Relaxed structures: amorphous Bi12Te88 oxide

A learned potential made each cell by melting and quenching, and DFT then relaxed it at 0 K.

A cell of the glass, with its volume free (Bi4O66Te30), relaxed in r2SCAN+rVV10:
100
Lattice="11.5993 0 0 0 11.5993 0 0 0 11.5993" pbc="T T T"
O 3.765 11.286 0.042
Te 1.419 1.772 0.119
O 6.131 0.485 0.182
Te 0.748 5.563 0.157
Te 7.951 7.506 0.167
Te 11.53 9.523 0.263
O 5.516 3.031 0.419
O 3.207 2.131 0.692
O 8.733 9.13 0.718
O 2.406 5.216 0.985
Te 5.019 10.33 1.113
O 10.187 2.47 1.317
O 0.916 7.182 1.352
Te 9.403 4.375 1.513
O 9.046 6.505 1.481
O 0.916 10.392 1.701
O 11.16 4.958 1.907
Te 2.727 7.044 2.127
O 3.578 9.598 2.173
O 8.51 0.462 2.268
Te 10.316 0.901 2.376
O 5.01 5.325 2.405
O 5.144 0.046 2.634
Te 6.554 1.791 2.856
O 1.052 1.905 2.962
Te 3.679 4.119 3.179
O 7.036 9.741 3.337
Te 1.959 10.152 3.305
O 1.758 8.282 3.371
O 2.468 5.828 3.544
Bi 10.524 6.967 3.494
O 5.016 2.599 3.61
O 7.699 3.176 3.763
O 9.126 5.367 4.051
O 10.256 1.665 4.165
Bi 6.071 6.241 4.317
O 4.58 7.914 4.437
O 0.052 9.971 4.37
O 6.741 0.702 4.458
O 8.92 8.151 4.524
Te 8.626 9.998 4.463
Te 5.652 10.655 4.47
Te 0.563 2.173 4.721
O 11.49 3.965 4.692
O 4.511 4.794 4.841
O 2.695 3.073 5.008
Te 8.747 3.9 5.214
O 0.192 6.792 5.289
O 2.418 9.5 5.582
O 4.308 0.422 5.727
O 7.235 10.189 5.799
O 7.193 4.744 5.935
Te 3.674 8.032 6.126
Te 4.196 3.079 6.188
Te 0.396 9.705 6.243
Te 0.502 5.261 6.298
O 5.703 6.818 6.541
O 9.839 10.053 6.559
O 0.766 11.449 6.659
O 10.234 5.206 6.839
O 4.698 9.477 6.785
O 9.045 1.611 7.142
O 3.599 4.452 7.31
Te 3.653 11.418 7.372
O 3.175 1.886 7.524
Te 7.087 0.947 7.588
O 11.576 2.73 7.826
Te 6.296 5.623 7.88
O 10.167 7.711 7.879
O 1.046 6.201 7.984
O 7.989 6.517 7.977
Te 8.865 9.142 7.996
Te 10.57 1.227 8.245
O 5.256 0.107 8.34
O 2.906 8.409 8.485
O 7.898 11.213 8.592
O 8.6 4.137 8.741
Te 9.716 5.933 8.704
Bi 2.163 3.457 8.817
O 6.836 2.179 9.008
Te 1.289 7.819 9.166
O 5.488 6.846 9.256
O 9.808 9.831 9.483
Te 5.222 8.74 9.597
O 9.67 1.807 9.87
O 4.075 3.895 9.939
O 1.959 1.433 9.95
Te 8.188 3.135 10.281
O 7.022 9.034 10.282
O 2.017 6.614 10.44
O 9.135 7.157 10.363
O 6.763 4.821 10.495
O 1.315 9.574 10.641
Bi 8.51 10.912 10.932
Te 4.647 1.431 11.024
O 0.98 3.537 11.177
O 9.547 4.426 11.216
Te 5.032 4.756 11.29
O 4.504 8.504 11.28
O 10.684 11.191 11.585

A cell of the glass, with its volume free (Bi4O66Te30), relaxed in r2SCAN+rVV10:
100
Lattice="11.644 0 0 0 11.644 0 0 0 11.644" pbc="T T T"
O 5.491 6.949 0.033
O 6.635 4.207 0.285
Te 2.966 1.357 0.403
O 9.399 2.869 0.516
Te 3.574 6.702 0.518
O 10.748 10.512 0.454
Te 10.815 4.372 0.724
O 1.257 8.864 0.86
Bi 7.54 6.096 1.002
Te 7.927 1.886 1.074
O 1.707 0.096 1.182
Te 8.923 10.327 1.181
O 0.556 5.658 1.638
Te 2.649 9.904 1.646
O 9.19 0.539 1.661
O 4.023 5.282 1.728
O 0.212 3.156 1.776
O 3.705 8.044 1.836
O 4.359 0.454 2.026
O 9.641 5.097 2.095
O 6.995 10.868 2.083
O 7.29 8.213 2.538
O 4.969 2.874 2.59
Te 1.481 4.449 2.854
O 9.65 9.877 2.88
O 8.021 2.719 3.041
Te 6 9.556 2.977
Te 5.313 4.708 3.234
Te 0.573 7.744 3.327
O 1.802 9.468 3.317
O 1.922 6.451 3.535
Te 4.279 1.362 3.633
O 8.103 6.015 4.041
Te 9.689 4.966 4.178
Te 10.4 11.619 4.16
O 0.325 4.261 4.289
O 10.655 6.606 4.313
O 5.23 6.654 4.271
O 3.944 10.958 4.281
O 8.574 0.373 4.413
O 6.044 0.941 4.378
O 3.775 4.541 4.376
Bi 8.567 8.253 4.477
O 6.761 9.611 4.709
Te 7.556 2.072 4.754
O 6.183 3.663 4.944
O 0.774 8.211 5.198
O 1.506 0.276 5.321
O 10.351 10.206 5.349
Te 3.808 6.576 5.495
O 10.715 1.461 5.613
Te 2.721 10.503 5.647
Te 0.747 2.033 6.311
O 9.34 5.378 6.362
O 4.378 8.189 6.362
Te 4.596 3.428 6.54
O 7.453 7.609 6.459
O 4.737 5.358 6.767
Te 7.505 5.742 6.842
Te 0.12 7.223 6.758
O 3.849 11.332 6.939
O 10.154 8.253 7.043
Bi 6.137 9.36 7.108
O 11.545 3.666 7.172
O 8.275 10.271 7.515
Te 10.119 10.177 7.632
O 1.012 8.631 7.675
O 5.946 3.09 7.753
O 3.025 3.474 7.848
O 2.155 6.182 7.818
O 0.711 1.038 7.912
Te 10.153 4.022 8.432
O 9.445 1.127 8.642
O 7.887 5.807 8.67
O 10.835 5.707 8.906
O 6.054 8.036 8.947
Te 2.667 8.305 8.872
Te 2.21 4.736 9.049
Te 3.739 0.029 9.079
O 2.376 10.307 9.107
O 5.247 10.554 9.14
Te 7.687 1.047 9.244
O 10.055 9.64 9.493
O 7.678 2.875 9.813
O 11.147 3.182 9.848
Bi 11.518 1.106 9.913
Te 9.231 7.122 9.922
O 3.718 5.252 10.003
Te 5.96 3.867 10.135
O 1.424 7.668 10.095
O 1.864 1.75 10.521
O 5.063 2.315 10.553
O 3.843 8.515 10.674
Te 5.801 8.723 10.653
Te 0.058 9.306 10.895
O 8.045 0.487 11.017
O 9.054 5.621 11.07
O 7.785 7.812 11.091
O 3.787 11.556 11.111
O 10.619 7.804 11.346
